Relaxed structures from a DFT study of these cases:
- tricarbonyl(cycloheptatriene)molybdenum adsorbed on amorphous MoO3 with 4.1 OH per nm² (a model of molybdenum's native oxide)
- the reaction Mo(cht)(CO)3 → Mo(cht)(CO)2* + CO (Mo(cht)(CO)3 = tricarbonyl(cycloheptatriene)molybdenum) on amorphous MoO3 with 4.1 OH per nm² (a model of molybdenum's native oxide)
- the reaction O-H* + Mo(cht)(CO)3 → O-Mo(CO)3(cht·H)* (Mo(cht)(CO)3 = tricarbonyl(cycloheptatriene)molybdenum) on amorphous MoO3 with 4.1 OH per nm² (a model of molybdenum's native oxide)

They can include metastable forms and reference structures, such as a clean host or a free molecule. Learned potentials proposed many of the starting structures, and made any amorphous part.

A slab (C10H14Mo25O78), relaxed in r2SCAN+rVV10 with the first 43 atoms held:
127
Lattice="13 0 0 -6.5 11.2583 0 0 0 32.5" pbc="T T F"
O -2.15 4.494 6
O -0.95 9.185 7.228
O 8.567 1.091 7.396
Mo -2.117 4.834 7.626
O -1.539 6.527 7.747
O 6.435 5.624 7.984
O 9.152 5.327 8.115
O -0.499 4.086 8.322
O 10.257 3.019 8.43
O 5.812 8.746 8.506
O 2.169 2.164 8.592
O 3.189 4.625 8.637
Mo -1.074 8.255 8.609
O 0.763 7.199 8.722
Mo 8.962 1.84 8.828
O 2.924 8.847 8.979
O 7.749 3.328 9.081
Mo 7.602 5.463 9.164
O -2.623 8.65 9.317
O 4.824 2.537 9.488
Mo 2.947 3.269 9.6
O 0.022 9.267 9.84
O 9.829 0.616 9.915
O -0.38 1.605 9.936
O 7.693 7.056 9.885
Mo 1.635 8.255 9.87
Mo -0.29 3.282 9.985
O -5.095 9.765 10.029
O 7.378 1.193 10.089
Mo 6.277 8.704 10.109
O -2.503 11.09 10.23
Mo 6.331 2.698 10.397
O 1.331 3.843 10.587
O 6.424 4.612 10.554
O -1.199 6.78 10.633
O 5.244 7.024 10.683
O 5.21 9.742 10.908
Mo -3.538 9.984 10.949
O 9.081 5.018 10.977
O -1.529 3.874 11.064
O 2.178 7.141 11.236
O 3.85 4.557 11.278
O 2.118 9.838 11.312
O 3.043 2.058 11.456
Mo 9.026 0.252 11.625
O 9.084 2.45 11.693
Mo 4.911 5.759 11.888
O -2.716 8.585 11.975
O 5.97 2.441 12.054
Mo 9.678 4.037 12.273
Mo -1.509 7.232 12.257
O -4.085 10.897 12.35
O 7.126 8.275 12.382
O 10.327 0.197 12.667
O 7.547 0.519 12.847
O 0.154 7.754 12.76
O -2.129 5.741 12.939
O 0.838 1.997 13.003
Mo 2.753 1.692 13.133
O 6.116 5.145 13.108
O 3.9 6.666 13.081
Mo 1.957 7.082 13.199
O 11.099 3.074 13.5
O 4.546 0.75 13.615
O 8.609 4.387 13.605
O 1.445 5.611 13.845
O 3.273 3.098 13.897
Mo 6.287 1.166 13.989
Mo 7.082 8.373 14.118
Mo -0.525 2.234 14.238
O -1.896 8.008 14.443
O 2.191 8.226 14.455
O 6.576 2.832 14.629
O 5.665 9.249 14.683
O -4.498 9.149 14.776
O 11.974 0.71 14.934
O 2.14 0.751 14.905
Mo 6.767 4.748 14.911
O 7.195 6.715 14.876
H -2.246 10.727 14.917
H 2.854 9.511 15.037
O 6.565 0.201 15.334
O 3.315 10.323 15.4
O 0.088 3.219 15.49
O 5.362 4.917 15.789
O -2.463 10.377 15.806
H -0.82 4.637 15.877
H 1.763 4.702 15.992
H 8.556 6.851 15.977
Mo -2.439 8.367 16.038
O -1.531 5.282 16.092
O 8.076 4.598 16.217
Mo 4.882 10.41 16.318
O -3.57 6.84 16.428
H 1.092 6.914 16.364
Mo -4.375 11.057 16.419
O 10.26 2.864 16.583
O -6.095 10.65 16.656
Mo 9.912 4.531 16.817
C 2.206 5.187 16.851
O -1.112 8.136 17.024
C 1.817 6.518 17.064
H 10.743 1.418 17.206
O 4.861 9.045 17.291
O -3.784 9.326 17.391
O 10.946 0.478 17.483
H 2.903 3.274 17.493
O 2.483 0.922 17.611
C 2.978 4.335 17.705
H -4.445 8.807 17.86
H 4.819 6.449 18.224
C 2.11 7.355 18.191
H 1.477 8.231 18.288
O 9.899 4.765 18.478
O -0.406 2.708 18.779
C 3.668 4.729 18.835
C 0.247 3.65 18.887
Mo 1.312 5.32 19.022
C 4.175 6.134 19.055
C 3.007 7.079 19.206
H 4.075 3.941 19.459
C -0.385 6.266 19.478
O -1.345 6.824 19.771
H 4.774 6.16 19.964
H 3.007 7.751 20.055
C 1.699 5.025 20.952
O 2.008 4.877 22.048

A slab (C10H14Mo25O78), relaxed in r2SCAN+rVV10 with the first 43 atoms held:
127
Lattice="13 0 0 -6.5 11.2583 0 0 0 32.5" pbc="T T F"
O -2.15 4.494 6
O -0.95 9.185 7.228
O 8.567 1.091 7.396
Mo -2.117 4.834 7.626
O -1.539 6.527 7.747
O 6.435 5.624 7.984
O 9.152 5.327 8.115
O -0.499 4.086 8.322
O 10.257 3.019 8.43
O 5.812 8.746 8.506
O 2.169 2.164 8.592
O 3.189 4.625 8.637
Mo -1.074 8.255 8.609
O 0.763 7.199 8.722
Mo 8.962 1.84 8.828
O 2.924 8.847 8.979
O 7.749 3.328 9.081
Mo 7.602 5.463 9.164
O -2.623 8.65 9.317
O 4.824 2.537 9.488
Mo 2.947 3.269 9.6
O 0.022 9.267 9.84
O 9.829 0.616 9.915
O -0.38 1.605 9.936
O 7.693 7.056 9.885
Mo 1.635 8.255 9.87
Mo -0.29 3.282 9.985
O -5.095 9.765 10.029
O 7.378 1.193 10.089
Mo 6.277 8.704 10.109
O -2.503 11.09 10.23
Mo 6.331 2.698 10.397
O 1.331 3.843 10.587
O 6.424 4.612 10.554
O -1.199 6.78 10.633
O 5.244 7.024 10.683
O 5.21 9.742 10.908
Mo -3.538 9.984 10.949
O 9.081 5.018 10.977
O -1.529 3.874 11.064
O 2.178 7.141 11.236
O 3.85 4.557 11.278
O 2.118 9.838 11.312
O 3.028 2.047 11.425
Mo 9.039 0.255 11.634
O 9.112 2.44 11.69
Mo 4.888 5.773 11.91
O -2.749 8.561 11.982
O 5.989 2.455 12.057
Mo 9.701 4.035 12.257
Mo -1.518 7.239 12.256
O -4.099 10.892 12.343
O 7.115 8.264 12.402
O 10.338 0.186 12.68
O 0.147 7.844 12.699
O 7.569 0.532 12.882
O -2.134 5.741 12.937
O 0.831 1.935 13
Mo 2.763 1.681 13.103
O 3.857 6.675 13.089
O 6.047 5.146 13.163
Mo 1.911 7.17 13.183
O 4.548 0.815 13.486
O 11.108 3.087 13.522
O 8.571 4.351 13.58
O 3.225 3.12 13.852
O 1.374 5.725 13.869
Mo 6.257 1.177 13.96
Mo 7.141 8.366 14.136
Mo -0.506 2.23 14.237
O -1.792 7.95 14.445
O 2.201 8.342 14.407
O 6.601 2.821 14.593
O -4.43 9.179 14.729
O 5.722 9.213 14.758
O 2.261 0.734 14.926
Mo 6.967 4.726 14.874
O 7.281 6.699 14.878
O 12.02 0.708 14.955
H 2.911 9.571 15.05
H 3.095 4.922 15.163
O 6.4 0.214 15.366
O 0.177 3.209 15.458
O 3.399 10.333 15.484
H -1.465 10.766 15.745
H -0.663 4.606 15.892
O -2.311 10.27 15.922
O 5.655 4.816 16.026
H 8.671 6.789 16.015
H 3.589 7.109 16.046
Mo -2.298 8.293 16.061
O 8.248 4.515 16.211
C 2.937 5.061 16.223
O -1.356 5.253 16.163
H 2.915 2.971 16.385
O -3.42 6.735 16.372
Mo 4.983 10.42 16.368
Mo -4.252 10.961 16.383
O -5.99 10.627 16.645
O 10.438 2.854 16.656
C 3.143 6.39 16.723
Mo 10.064 4.526 16.854
C 2.85 3.893 16.951
O -0.966 8.024 17.031
H 10.872 1.449 17.209
O -3.781 9.154 17.309
O 4.927 9.086 17.39
O 11.102 0.517 17.52
O 2.664 0.764 17.619
H -4.512 8.593 17.607
C 6.328 6.552 17.912
Mo 4.834 5.316 17.998
C 2.809 6.8 17.999
O 7.23 7.279 17.977
H 0.921 5.809 18.231
H 3.08 7.803 18.303
C 2.846 3.761 18.379
O 10.017 4.811 18.511
C 6.099 3.931 18.658
H 3.147 2.798 18.774
C 1.816 6.022 18.827
O 6.808 3.131 19.07
C 2.484 4.747 19.252
H 1.514 6.6 19.697
C 4.828 6.116 19.804
H 2.613 4.562 20.313
O 4.895 6.628 20.831

A slab (C10H14Mo25O78), relaxed in r2SCAN+rVV10 with the first 43 atoms held:
127
Lattice="13 0 0 -6.5 11.2583 0 0 0 32.5" pbc="T T F"
O -2.15 4.494 6
O -0.95 9.185 7.228
O 8.567 1.091 7.396
Mo -2.117 4.834 7.626
O -1.539 6.527 7.747
O 6.435 5.624 7.984
O 9.152 5.327 8.115
O -0.499 4.086 8.322
O 10.257 3.019 8.43
O 5.812 8.746 8.506
O 2.169 2.164 8.592
O 3.189 4.625 8.637
Mo -1.074 8.255 8.609
O 0.763 7.199 8.722
Mo 8.962 1.84 8.828
O 2.924 8.847 8.979
O 7.749 3.328 9.081
Mo 7.602 5.463 9.164
O -2.623 8.65 9.317
O 4.824 2.537 9.488
Mo 2.947 3.269 9.6
O 0.022 9.267 9.84
O 9.829 0.616 9.915
O -0.38 1.605 9.936
O 7.693 7.056 9.885
Mo 1.635 8.255 9.87
Mo -0.29 3.282 9.985
O -5.095 9.765 10.029
O 7.378 1.193 10.089
Mo 6.277 8.704 10.109
O -2.503 11.09 10.23
Mo 6.331 2.698 10.397
O 1.331 3.843 10.587
O 6.424 4.612 10.554
O -1.199 6.78 10.633
O 5.244 7.024 10.683
O 5.21 9.742 10.908
Mo -3.538 9.984 10.949
O 9.081 5.018 10.977
O -1.529 3.874 11.064
O 2.178 7.141 11.236
O 3.85 4.557 11.278
O 2.118 9.838 11.312
O 3.051 2.059 11.463
Mo 9.022 0.251 11.621
O 9.077 2.455 11.711
Mo 4.911 5.761 11.885
O -2.711 8.591 11.977
O 5.965 2.432 12.051
Mo 9.682 4.041 12.274
Mo -1.507 7.237 12.258
O -4.083 10.902 12.348
O 7.099 8.285 12.375
O 10.325 0.202 12.66
O 7.534 0.497 12.842
O 0.16 7.735 12.779
O -2.135 5.754 12.938
O 0.861 2.047 13.014
Mo 2.764 1.693 13.141
O 6.147 5.125 13.053
O 3.918 6.666 13.088
Mo 1.957 7.065 13.212
O 11.118 3.119 13.495
O 4.554 0.735 13.632
O 8.627 4.404 13.621
O 3.317 3.086 13.905
O 1.49 5.58 13.851
Mo 6.294 1.151 13.996
Mo 7.04 8.378 14.111
Mo -0.505 2.289 14.244
O -1.906 8.024 14.457
O 2.205 8.189 14.485
O 6.638 2.824 14.598
O 5.624 9.259 14.68
O 7.13 6.709 14.832
O -4.536 9.149 14.764
O 2.126 0.749 14.907
O 11.974 0.754 14.895
Mo 6.786 4.74 14.864
H 2.826 9.554 14.991
H -2.256 10.737 14.966
O 6.579 0.201 15.346
O 3.281 10.385 15.314
O 0.083 3.254 15.52
O 5.314 4.863 15.638
O -2.498 10.376 15.843
H -0.83 4.69 15.898
Mo -2.482 8.369 16.044
O -1.559 5.322 16.094
H 3.399 6.388 16.1
O 8.004 4.638 16.236
H 8.452 6.892 16.182
Mo 4.828 10.471 16.274
O -3.602 6.815 16.405
Mo -4.426 11.045 16.417
O 10.197 2.924 16.531
H 3.036 4.074 16.584
O -6.157 10.664 16.635
Mo 9.873 4.591 16.805
C 2.934 6.139 17.046
H 10.65 1.494 17.095
O -1.181 8.128 17.058
C 2.767 4.804 17.341
H 2.409 8.189 17.308
O 4.725 9.14 17.283
O 10.891 0.57 17.406
O -3.896 9.281 17.361
O 2.424 0.898 17.622
H -4.61 8.747 17.739
C 2.259 7.241 17.818
H 1.179 7.066 17.874
O 6.81 7.202 17.874
O 6.088 2.861 17.977
C 5.932 6.533 18.245
C 5.496 3.8 18.294
O 9.889 4.793 18.469
H 2.221 3.194 18.645
C 2.38 4.266 18.616
Mo 4.471 5.38 18.873
C 2.861 7.301 19.196
H 3.276 8.243 19.535
C 2.351 4.927 19.85
C 2.7 6.297 20.124
C 5.467 5.183 20.566
H 2.168 4.302 20.716
H 2.929 6.52 21.16
O 6.052 5.043 21.549

A slab (C10H14Mo25O78), relaxed in r2SCAN+rVV10 with the first 43 atoms held:
127
Lattice="13 0 0 -6.5 11.2583 0 0 0 32.5" pbc="T T F"
O -2.15 4.494 6
O -0.95 9.185 7.228
O 8.567 1.091 7.396
Mo -2.117 4.834 7.626
O -1.539 6.527 7.747
O 6.435 5.624 7.984
O 9.152 5.327 8.115
O -0.499 4.086 8.322
O 10.257 3.019 8.43
O 5.812 8.746 8.506
O 2.169 2.164 8.592
O 3.189 4.625 8.637
Mo -1.074 8.255 8.609
O 0.763 7.199 8.722
Mo 8.962 1.84 8.828
O 2.924 8.847 8.979
O 7.749 3.328 9.081
Mo 7.602 5.463 9.164
O -2.623 8.65 9.317
O 4.824 2.537 9.488
Mo 2.947 3.269 9.6
O 0.022 9.267 9.84
O 9.829 0.616 9.915
O -0.38 1.605 9.936
O 7.693 7.056 9.885
Mo 1.635 8.255 9.87
Mo -0.29 3.282 9.985
O -5.095 9.765 10.029
O 7.378 1.193 10.089
Mo 6.277 8.704 10.109
O -2.503 11.09 10.23
Mo 6.331 2.698 10.397
O 1.331 3.843 10.587
O 6.424 4.612 10.554
O -1.199 6.78 10.633
O 5.244 7.024 10.683
O 5.21 9.742 10.908
Mo -3.538 9.984 10.949
O 9.081 5.018 10.977
O -1.529 3.874 11.064
O 2.178 7.141 11.236
O 3.85 4.557 11.278
O 2.118 9.838 11.312
O 3.045 2.059 11.462
Mo 9.023 0.251 11.622
O 9.083 2.453 11.702
Mo 4.913 5.758 11.886
O -2.71 8.59 11.976
O 5.967 2.437 12.052
Mo 9.679 4.04 12.274
Mo -1.507 7.235 12.257
O -4.085 10.9 12.348
O 7.136 8.256 12.357
O 10.33 0.201 12.656
O 7.544 0.512 12.846
O 0.161 7.739 12.772
O -2.137 5.751 12.937
O 0.849 2.024 13.011
Mo 2.761 1.697 13.141
O 6.134 5.144 13.086
O 3.9 6.652 13.087
Mo 1.944 7.026 13.203
O 11.11 3.104 13.503
O 4.546 0.744 13.626
O 8.613 4.394 13.611
O 1.44 5.519 13.762
O 3.3 3.099 13.899
Mo 6.288 1.157 13.993
Mo 7.067 8.369 14.091
Mo -0.52 2.252 14.239
O -1.895 8.022 14.444
O 2.16 8.084 14.54
O 6.6 2.821 14.623
O 5.641 9.254 14.612
O -4.516 9.151 14.751
O 11.947 0.719 14.891
O 2.13 0.763 14.911
Mo 6.776 4.747 14.893
O 7.168 6.718 14.87
H 2.8 9.461 15.029
H -2.257 10.735 14.95
O 6.566 0.191 15.337
O 3.265 10.305 15.297
O 0.072 3.207 15.522
O 5.334 4.883 15.717
H -0.836 4.653 15.835
H 2.842 5.23 15.83
O -2.494 10.373 15.829
O -1.56 5.293 16.023
H 8.503 6.848 15.973
Mo -2.476 8.365 16.029
O 8.056 4.596 16.222
Mo 4.821 10.409 16.238
O -3.603 6.827 16.383
Mo -4.429 11.031 16.404
H 1.14 6.719 16.492
O 10.246 2.898 16.621
O 6.847 10.635 16.602
Mo 9.901 4.573 16.807
C 2.386 5.034 16.792
H 10.663 1.408 17.133
O -1.18 8.114 17.052
H 3.947 3.636 17.169
C 1.369 5.916 17.184
O 4.797 9.041 17.196
O 10.886 0.474 17.413
O -3.867 9.282 17.363
O 2.406 0.852 17.641
C 3.005 3.999 17.563
H -4.554 8.748 17.777
O 6.036 6.465 18.235
O 9.947 4.866 18.46
C 0.701 5.98 18.453
C 4.927 6.245 18.464
H 0.497 3.113 18.593
H 0.159 6.9 18.637
C 2.598 3.537 18.8
Mo 3.011 5.93 18.878
H 3.266 2.853 19.307
C 1.175 3.616 19.294
C 2.915 7.88 19.282
C 0.787 5.062 19.481
O 2.863 9.004 19.519
H 1.098 3.098 20.248
H 0.327 5.342 20.421
C 3.443 5.494 20.767
O 3.636 5.172 21.853

A slab (C9H14Mo25O77), relaxed in r2SCAN+rVV10 with the first 43 atoms held:
125
Lattice="13 0 0 -6.5 11.2583 0 0 0 32.5" pbc="T T F"
O -2.151 4.494 6
O -0.95 9.185 7.229
O 8.567 1.091 7.396
Mo -2.117 4.834 7.626
O -1.539 6.527 7.747
O 6.435 5.624 7.984
O 9.152 5.327 8.115
O -0.499 4.087 8.322
O 10.257 3.019 8.43
O 5.813 8.746 8.506
O 2.169 2.164 8.592
O 3.189 4.625 8.637
Mo -1.074 8.255 8.609
O 0.763 7.199 8.722
Mo 8.963 1.84 8.828
O 2.924 8.847 8.979
O 7.749 3.328 9.081
Mo 7.602 5.463 9.164
O -2.623 8.65 9.317
O 4.824 2.537 9.488
Mo 2.947 3.269 9.6
O 0.022 9.267 9.84
O 9.829 0.616 9.915
O -0.38 1.605 9.937
O 7.693 7.056 9.885
Mo 1.635 8.255 9.87
Mo -0.291 3.282 9.985
O -5.095 9.765 10.029
O 7.378 1.193 10.089
Mo 6.277 8.704 10.109
O -2.503 11.09 10.23
Mo 6.331 2.698 10.397
O 1.331 3.843 10.587
O 6.424 4.612 10.554
O -1.199 6.78 10.633
O 5.244 7.024 10.683
O 5.21 9.742 10.908
Mo -3.538 9.984 10.949
O 9.081 5.018 10.977
O -1.529 3.874 11.064
O 2.178 7.141 11.236
O 3.85 4.557 11.278
O 2.118 9.838 11.312
O 3.039 2.058 11.478
Mo 9.036 0.25 11.632
O 9.095 2.454 11.726
Mo 4.922 5.75 11.882
O 5.965 2.41 12.046
O -2.691 8.606 11.996
Mo 9.669 4.052 12.292
Mo -1.49 7.244 12.25
O 7.158 8.254 12.439
O -4.096 10.891 12.351
O 10.342 0.189 12.669
O 0.167 7.752 12.765
O 7.575 0.514 12.856
O -2.133 5.775 12.965
O 0.873 2.069 13.112
O 6.087 5.131 13.103
O 3.914 6.695 13.086
Mo 2.794 1.699 13.16
Mo 2.014 7.118 13.185
O 11.143 3.152 13.515
O 8.606 4.412 13.623
O 4.522 0.728 13.651
O 3.325 3.105 13.911
O 1.491 5.669 13.884
Mo 6.296 1.13 14.003
Mo 7.079 8.342 14.167
Mo -0.483 2.386 14.321
O 2.232 8.335 14.389
O -1.847 8.032 14.474
O 6.562 2.767 14.624
O 5.762 9.363 14.753
Mo 6.661 4.738 14.936
O 7.024 6.694 14.936
O -4.367 8.893 14.893
H 2.937 9.61 14.92
O 2.156 0.742 14.972
O 12.032 0.85 15.007
H -2.213 10.842 15.079
O 6.553 0.123 15.336
O 3.379 10.397 15.361
O 0.112 3.416 15.564
O 5.29 4.795 15.871
Mo -2.619 8.411 15.94
O -2.46 10.436 15.939
H 1.666 5.974 15.983
H 8.525 6.717 16.014
O 8.033 4.503 16.289
H -0.772 4.674 16.298
Mo 4.91 10.52 16.33
O -3.573 6.714 16.401
H 1.358 8.278 16.355
O 10.38 3.022 16.466
Mo -4.362 11.143 16.528
O -1.369 5.341 16.721
O -6.091 10.737 16.752
Mo 9.74 4.569 16.933
C 1.652 6.302 17.017
H 10.745 1.552 17.081
O -1.367 8.012 17.141
C 1.427 7.668 17.247
O 10.918 0.632 17.443
O 4.819 9.195 17.362
O -3.878 9.358 17.467
O 2.483 1.047 17.69
H 1.728 4.295 17.681
H -4.639 8.896 17.835
C 1.695 5.326 18.018
Mo -0.409 6.515 18.225
H 0.771 9.383 18.294
C 1.069 8.351 18.449
O 9.572 4.52 18.61
C -0.449 4.678 19.152
C -2.011 6.91 19.344
C 2.144 5.646 19.428
H 3.111 6.158 19.421
O -0.513 3.668 19.669
C 0.845 7.833 19.73
H 2.261 4.719 19.987
O -2.874 7.218 20.031
C 1.062 6.489 20.071
H 0.371 8.493 20.448
H 0.71 6.186 21.051

A slab (C9H14Mo25O77), relaxed in r2SCAN+rVV10 with the first 43 atoms held:
125
Lattice="13 0 0 -6.5 11.2583 0 0 0 32.5" pbc="T T F"
O -2.151 4.494 6
O -0.95 9.185 7.229
O 8.567 1.091 7.396
Mo -2.117 4.834 7.626
O -1.539 6.527 7.747
O 6.435 5.624 7.984
O 9.152 5.327 8.115
O -0.499 4.087 8.322
O 10.257 3.019 8.43
O 5.813 8.746 8.506
O 2.169 2.164 8.592
O 3.189 4.625 8.637
Mo -1.074 8.255 8.609
O 0.763 7.199 8.722
Mo 8.963 1.84 8.828
O 2.924 8.847 8.979
O 7.749 3.328 9.081
Mo 7.602 5.463 9.164
O -2.623 8.65 9.317
O 4.824 2.537 9.488
Mo 2.947 3.269 9.6
O 0.022 9.267 9.84
O 9.829 0.616 9.915
O -0.38 1.605 9.937
O 7.693 7.056 9.885
Mo 1.635 8.255 9.87
Mo -0.291 3.282 9.985
O -5.095 9.765 10.029
O 7.378 1.193 10.089
Mo 6.277 8.704 10.109
O -2.503 11.09 10.23
Mo 6.331 2.698 10.397
O 1.331 3.843 10.587
O 6.424 4.612 10.554
O -1.199 6.78 10.633
O 5.244 7.024 10.683
O 5.21 9.742 10.908
Mo -3.538 9.984 10.949
O 9.081 5.018 10.977
O -1.529 3.874 11.064
O 2.178 7.141 11.236
O 3.85 4.557 11.278
O 2.118 9.838 11.312
O 3.041 2.057 11.475
Mo 9.039 0.25 11.63
O 9.098 2.449 11.715
Mo 4.913 5.758 11.887
O -2.708 8.589 11.986
O 5.974 2.426 12.05
Mo 9.67 4.045 12.286
Mo -1.506 7.233 12.255
O -4.091 10.895 12.348
O 7.135 8.257 12.434
O 10.341 0.186 12.671
O 7.571 0.517 12.846
O 0.157 7.748 12.77
O -2.132 5.748 12.948
O 0.886 2.067 13.115
O 6.11 5.146 13.08
O 3.906 6.684 13.084
Mo 2.802 1.703 13.16
Mo 1.983 7.108 13.187
O 11.144 3.132 13.494
O 4.546 0.735 13.626
O 8.606 4.394 13.624
O 3.346 3.11 13.898
O 1.485 5.65 13.88
Mo 6.299 1.129 14
Mo 7.12 8.35 14.166
Mo -0.488 2.363 14.312
O 2.228 8.298 14.405
O -1.905 7.963 14.459
O 6.566 2.763 14.647
O 5.745 9.29 14.742
O -4.396 9.063 14.812
Mo 6.686 4.733 14.92
O 7.15 6.706 14.935
H 2.962 9.59 14.939
O 2.213 0.755 14.972
O 12.036 0.819 14.975
H -2.128 10.777 15.154
O 6.575 0.119 15.323
O 3.405 10.373 15.372
O 0.094 3.383 15.568
O 5.272 4.872 15.779
H 1.681 5.923 16.032
Mo -2.598 8.312 15.98
O -2.421 10.387 15.998
H 8.54 6.639 16.059
O 8.007 4.466 16.304
H -0.777 4.628 16.314
Mo 4.946 10.486 16.336
O 10.346 2.971 16.365
O -3.558 6.602 16.442
H 1.416 8.23 16.432
Mo -4.324 11.076 16.484
O -6.075 10.688 16.682
O -1.383 5.274 16.756
Mo 9.744 4.494 16.928
H 10.765 1.51 17.056
C 1.659 6.239 17.07
O -1.3 8.014 17.196
C 1.465 7.605 17.315
O 10.961 0.61 17.442
O -3.922 9.248 17.407
O 4.842 9.17 17.374
O 2.497 0.928 17.7
H 1.693 4.222 17.716
H -4.697 8.801 17.764
C 1.674 5.251 18.062
Mo -0.411 6.462 18.267
H 0.813 9.313 18.372
C 1.099 8.278 18.52
O 9.589 4.358 18.599
C -0.477 4.63 19.197
C -2.033 6.864 19.342
C 2.13 5.554 19.474
H 3.101 6.06 19.473
O -0.539 3.623 19.721
C 0.849 7.748 19.791
H 2.241 4.622 20.026
O -2.929 7.161 19.993
C 1.051 6.398 20.119
H 0.378 8.406 20.512
H 0.688 6.087 21.093

A slab (C10H14Mo25O78), relaxed in r2SCAN+rVV10 with the first 43 atoms held:
127
Lattice="13 0 0 -6.5 11.2583 0 0 0 32.5" pbc="T T F"
O -2.151 4.494 6
O -0.95 9.185 7.229
O 8.567 1.091 7.396
Mo -2.117 4.834 7.626
O -1.539 6.527 7.747
O 6.435 5.624 7.984
O 9.152 5.327 8.115
O -0.499 4.087 8.322
O 10.257 3.019 8.43
O 5.813 8.746 8.506
O 2.169 2.164 8.592
O 3.189 4.625 8.637
Mo -1.074 8.255 8.609
O 0.763 7.199 8.722
Mo 8.963 1.84 8.828
O 2.924 8.847 8.979
O 7.749 3.328 9.081
Mo 7.602 5.463 9.164
O -2.623 8.65 9.317
O 4.824 2.537 9.488
Mo 2.947 3.269 9.6
O 0.022 9.267 9.84
O 9.829 0.616 9.915
O -0.38 1.605 9.937
O 7.693 7.056 9.885
Mo 1.635 8.255 9.87
Mo -0.291 3.282 9.985
O -5.095 9.765 10.029
O 7.378 1.193 10.089
Mo 6.277 8.704 10.109
O -2.503 11.09 10.23
Mo 6.331 2.698 10.397
O 1.331 3.843 10.587
O 6.424 4.612 10.554
O -1.199 6.78 10.633
O 5.244 7.024 10.683
O 5.21 9.742 10.908
Mo -3.538 9.984 10.949
O 9.081 5.018 10.977
O -1.529 3.874 11.064
O 2.178 7.141 11.236
O 3.85 4.557 11.278
O 2.118 9.838 11.312
O 3.052 2.05 11.433
Mo 9.012 0.255 11.615
O 9.05 2.447 11.694
Mo 4.919 5.751 11.889
O -2.694 8.617 12.008
O 5.968 2.436 12.053
Mo 9.655 4.03 12.282
Mo -1.511 7.237 12.25
O -4.096 10.903 12.341
O 7.107 8.286 12.398
O 10.31 0.209 12.659
O 7.514 0.49 12.835
O 0.153 7.698 12.818
O -2.195 5.784 12.911
O 0.843 2.06 12.956
Mo 2.733 1.71 13.112
O 6.09 5.09 13.121
O 3.924 6.679 13.068
Mo 1.962 7.036 13.217
O 11.075 3.127 13.474
O 4.542 0.735 13.618
O 8.57 4.39 13.598
O 1.52 5.531 13.824
O 3.307 3.098 13.866
Mo 6.272 1.136 13.985
Mo 7.049 8.382 14.131
Mo -0.538 2.266 14.192
O 2.202 8.124 14.523
O 6.589 2.806 14.641
O -1.902 8.055 14.569
O 5.682 9.311 14.69
O 11.924 0.716 14.817
O -4.472 9.063 14.837
O 2.114 0.776 14.855
Mo 6.757 4.697 14.935
O 7.053 6.719 14.853
H 2.841 9.495 15.043
H -2.276 10.809 15.025
O 6.553 0.175 15.331
O 3.249 10.355 15.343
O 0.067 3.149 15.487
O -1.883 5.225 15.489
O 5.349 4.852 15.813
O -2.533 10.456 15.902
H 8.33 6.862 15.954
Mo -2.704 8.449 16.026
O 8.043 4.645 16.201
Mo 4.795 10.584 16.283
H 1.608 6.516 16.439
O -3.819 6.922 16.441
Mo -4.445 11.234 16.46
O 10.198 2.956 16.724
H 1.825 4.153 16.683
Mo 10.036 4.703 16.675
H -0.003 5.915 16.675
O -6.174 10.9 16.664
H 10.547 1.676 17.087
C 0.958 6.052 17.187
O -1.641 7.971 17.311
O 4.855 9.244 17.295
O 10.811 0.674 17.359
O -4.006 9.501 17.445
O 2.431 1.172 17.571
C 1.539 4.691 17.585
H -4.77 9.058 17.832
H 0.428 2.842 18.053
H 1.169 8.033 18.116
H 2.459 4.861 18.16
O -2.342 5.317 18.192
C 0.88 7.009 18.337
C 0.601 3.858 18.391
Mo -1.505 7.113 19.263
C -3.476 7.463 19.444
C -0.019 4.252 19.518
C 0.813 6.681 19.677
O 8.413 7.635 19.666
H -0.66 3.544 20.03
C -1.037 8.842 20.042
C 0.161 5.518 20.186
H 1.114 7.426 20.403
O -0.779 9.863 20.509
C -1.913 6.65 21.141
H 0.114 5.46 21.268
O -2.21 6.479 22.239
